Relaxed structures: P21/m Ta2Se3(10-1) on P-6m2 TaN(11-20)

3 cells of Ta2Se3(10-1) on 7 of TaN(11-20), with [010] along [1-10-3]; the film is strained by +4.8% and −3.8% in the plane and −0.7% along its normal. The learned potential PET-MAD placed the film on the substrate, for up to three pairs of terminations. DFT then relaxed up to 6 Å on each side of the interface, with the rest of the substrate held and the rest of the film rigid, and the same atoms of each slab alone.

The interface (56 N, 36 Se and 80 Ta atoms), relaxed in r2SCAN+rVV10:
172
Lattice="-8.6423 5.0758 0 -2.8808 -10.1516 0 0 0 35.84" pbc="T T F"
N -4.316 -9.217 7.107
Ta -5.757 -7.741 7.062
Ta -2.876 -7.741 7.062
N -10.078 -4.141 7.107
N -7.197 -4.141 7.107
N -4.316 -4.141 7.107
N -1.435 -4.141 7.107
Ta -8.638 -2.665 7.062
Ta -5.757 -2.665 7.062
Ta -2.876 -2.665 7.062
N -7.197 0.935 7.107
N -4.316 0.935 7.107
Ta -8.638 2.41 7.062
Ta -5.757 2.41 7.062
N -7.2 -6.77 8.411
N -4.32 -6.77 8.411
Ta -11.518 -5.068 8.387
Ta -8.637 -5.068 8.387
Ta -5.756 -5.068 8.387
Ta -2.876 -5.068 8.387
N -10.081 -1.694 8.411
N -7.2 -1.694 8.411
N -4.32 -1.694 8.411
N -1.439 -1.694 8.411
Ta -8.637 0.008 8.387
Ta -5.756 0.008 8.387
Ta -2.876 0.008 8.387
N -7.2 3.382 8.411
Ta -5.759 -7.615 9.903
Ta -2.878 -7.615 9.903
N -10.083 -4.232 9.92
N -7.202 -4.232 9.92
N -4.322 -4.232 9.92
N -1.441 -4.232 9.92
Ta -8.64 -2.539 9.903
Ta -5.759 -2.539 9.903
Ta -2.878 -2.539 9.903
N -7.202 0.844 9.92
N -4.322 0.844 9.92
N -1.441 0.844 9.92
Ta -8.64 2.537 9.903
Ta -5.759 2.537 9.903
N -7.203 -6.757 11.36
N -4.322 -6.757 11.36
Ta -11.521 -5.075 11.355
Ta -8.641 -5.075 11.355
Ta -5.76 -5.075 11.355
Ta -2.879 -5.075 11.355
N -10.083 -1.681 11.36
N -7.203 -1.681 11.36
N -4.322 -1.681 11.36
N -1.441 -1.681 11.36
Ta -8.641 0 11.355
Ta -5.76 0 11.355
Ta -2.879 0 11.355
N -7.203 3.395 11.36
N -4.317 -9.303 12.832
Ta -5.76 -7.609 12.829
Ta -2.879 -7.614 12.829
N -10.081 -4.226 12.83
N -7.2 -4.222 12.83
N -4.32 -4.218 12.824
N -1.439 -4.22 12.821
Ta -8.64 -2.535 12.83
Ta -5.76 -2.529 12.835
Ta -2.88 -2.529 12.833
N -7.2 0.857 12.826
N -4.319 0.855 12.822
Ta -8.641 2.544 12.838
Ta -5.761 2.546 12.831
N -7.197 -6.765 14.266
N -4.322 -6.769 14.272
Ta -11.521 -5.076 14.308
Ta -8.639 -5.064 14.305
Ta -5.76 -5.055 14.292
Ta -2.879 -5.06 14.277
N -10.077 -1.695 14.266
N -7.2 -1.688 14.282
N -4.317 -1.687 14.288
N -1.444 -1.694 14.29
Ta -8.637 0.015 14.282
Ta -5.756 0.019 14.291
Ta -2.878 0.011 14.3
N -7.2 3.388 14.307
N -4.323 -9.297 15.833
Ta -5.763 -7.593 15.773
Ta -2.877 -7.608 15.767
N -10.067 -4.221 15.809
N -7.2 -4.201 15.801
N -4.32 -4.19 15.771
N -1.431 -4.207 15.766
Ta -8.639 -2.515 15.775
Ta -5.757 -2.503 15.8
Ta -2.879 -2.496 15.794
N -7.185 0.883 15.797
N -4.315 0.875 15.761
Ta -8.645 2.562 15.807
Ta -5.753 2.558 15.777
N -7.188 -6.667 16.947
N -4.32 -6.61 16.983
N -10.113 -1.582 16.976
N -4.347 -1.554 17.043
N -1.428 -1.621 17.043
N -7.229 -1.524 17.021
Ta -2.845 -5.171 17.12
Ta -8.613 -0.089 17.148
Ta -8.611 -5.186 17.212
Ta -5.74 -5.151 17.194
Ta -0.035 -0.121 17.247
Ta -5.681 -0.026 17.196
N -7.187 3.45 17.232
Ta -2.849 -0.078 17.273
Se -10.043 -4.138 19.259
Se -3.931 -4.142 19.283
Se -7.143 -5.789 19.503
Se -6.585 -2.486 19.5
Se -4.295 -7.619 19.552
Se -9.496 -0.65 19.648
Se -6.419 0.923 19.558
Se -0.736 -2.528 19.813
Se -3.476 -0.872 19.896
Ta -6.957 3.418 19.901
Ta -3.917 1.628 20.042
Ta -1.062 0.009 20.103
Ta -2.267 -7.29 21.08
Ta -4.879 -5.677 21.146
Ta -2.219 -4.342 21.283
Ta -7.553 -3.965 21.279
Ta -4.811 -2.712 21.337
Ta -7.537 -1.083 21.353
Ta -5.846 1.716 22.052
Ta -8.697 3.417 22.136
Ta -2.981 0.069 22.236
Se -9.162 -5.938 22.32
Se -3.419 -9.327 22.538
Se -6.324 -7.616 22.475
Se -8.957 -2.559 22.827
Se -3.137 -5.94 22.999
Se -5.482 -0.754 23.036
Se -8.388 0.91 22.95
Se -5.908 -4.296 23.052
Se -2.617 -2.454 23.057
Se -2.841 0.184 25.329
Se -5.722 1.876 25.329
Se -8.602 3.568 25.329
Se -2.358 -8.248 25.429
Se -5.239 -6.556 25.429
Se -8.12 -4.865 25.429
Se -2.113 -4.912 25.669
Se -4.993 -3.22 25.669
Se -7.874 -1.529 25.669
Ta -2.539 -2.383 25.95
Ta -5.42 -0.691 25.95
Ta -8.3 1.001 25.95
Ta -0.656 0.371 27.081
Ta -3.537 2.063 27.081
Ta -6.418 3.755 27.081
Ta -3.455 -6.852 27.228
Ta -6.335 -5.16 27.228
Ta -9.216 -3.468 27.228
Ta -1.629 -4.081 27.99
Ta -4.51 -2.389 27.99
Ta -7.391 -0.697 27.99
Se -2.093 -1.622 28.459
Se -4.974 0.07 28.459
Se -7.855 1.762 28.459
Se -4.113 -4.846 28.801
Se -6.994 -3.154 28.801
Se -9.875 -1.462 28.801
Se -4.645 -8.383 28.916
Se -7.525 -6.691 28.916
Se -10.406 -4.999 28.916

The strained slab of P21/m Ta2Se3(10-1) alone (36 Se and 24 Ta atoms), relaxed in r2SCAN+rVV10:
60
Lattice="-8.6423 5.0758 0 -2.8808 -10.1516 0 0 0 23.04" pbc="T T F"
Se -6.765 -2.303 6.618
Se -9.538 -0.662 6.683
Se -7.148 -5.858 6.777
Se -10.026 -4.17 6.797
Se -4.273 -7.551 6.866
Se -3.713 -3.993 6.912
Se -3.413 -0.606 7.271
Se -6.28 1.087 7.262
Se -9.124 2.783 7.25
Ta -0.974 0.176 7.729
Ta -3.842 1.871 7.719
Ta -6.702 3.558 7.718
Ta -5.097 -5.502 8.423
Ta -7.748 -3.868 8.399
Ta -5.111 -2.545 8.467
Ta -10.488 -2.202 8.472
Ta -1.678 -4.323 8.637
Ta -7.787 -0.861 8.591
Ta -5.831 1.859 9.749
Ta -8.684 3.528 9.75
Ta -2.939 0.167 9.753
Se -3.369 -9.179 10.066
Se -6.27 -7.472 10.065
Se -9.132 -5.789 10.066
Se -3.119 -5.813 10.112
Se -6.022 -4.097 10.263
Se -8.822 -2.487 10.29
Se -2.538 -2.372 10.415
Se -5.483 -0.733 10.377
Se -8.342 0.965 10.431
Se -2.807 0.223 12.709
Se -5.688 1.915 12.709
Se -8.569 3.607 12.709
Se -5.205 -6.518 12.809
Se -8.086 -4.826 12.809
Se -10.967 -3.134 12.809
Se -2.079 -4.874 13.049
Se -4.96 -3.182 13.049
Se -7.84 -1.49 13.049
Ta -2.505 -2.344 13.33
Ta -5.386 -0.652 13.33
Ta -8.267 1.04 13.33
Ta -3.503 -9.742 14.461
Ta -6.384 -8.05 14.461
Ta -9.265 -6.358 14.461
Ta -3.421 -6.813 14.608
Ta -6.302 -5.121 14.608
Ta -9.183 -3.429 14.608
Ta -1.596 -4.042 15.371
Ta -4.476 -2.351 15.371
Ta -7.357 -0.659 15.371
Se -2.059 -1.583 15.839
Se -4.94 0.109 15.839
Se -7.821 1.801 15.839
Se -4.079 -4.807 16.181
Se -6.96 -3.115 16.181
Se -9.841 -1.423 16.181
Se -4.611 -8.345 16.297
Se -7.492 -6.653 16.297
Se -10.373 -4.961 16.297
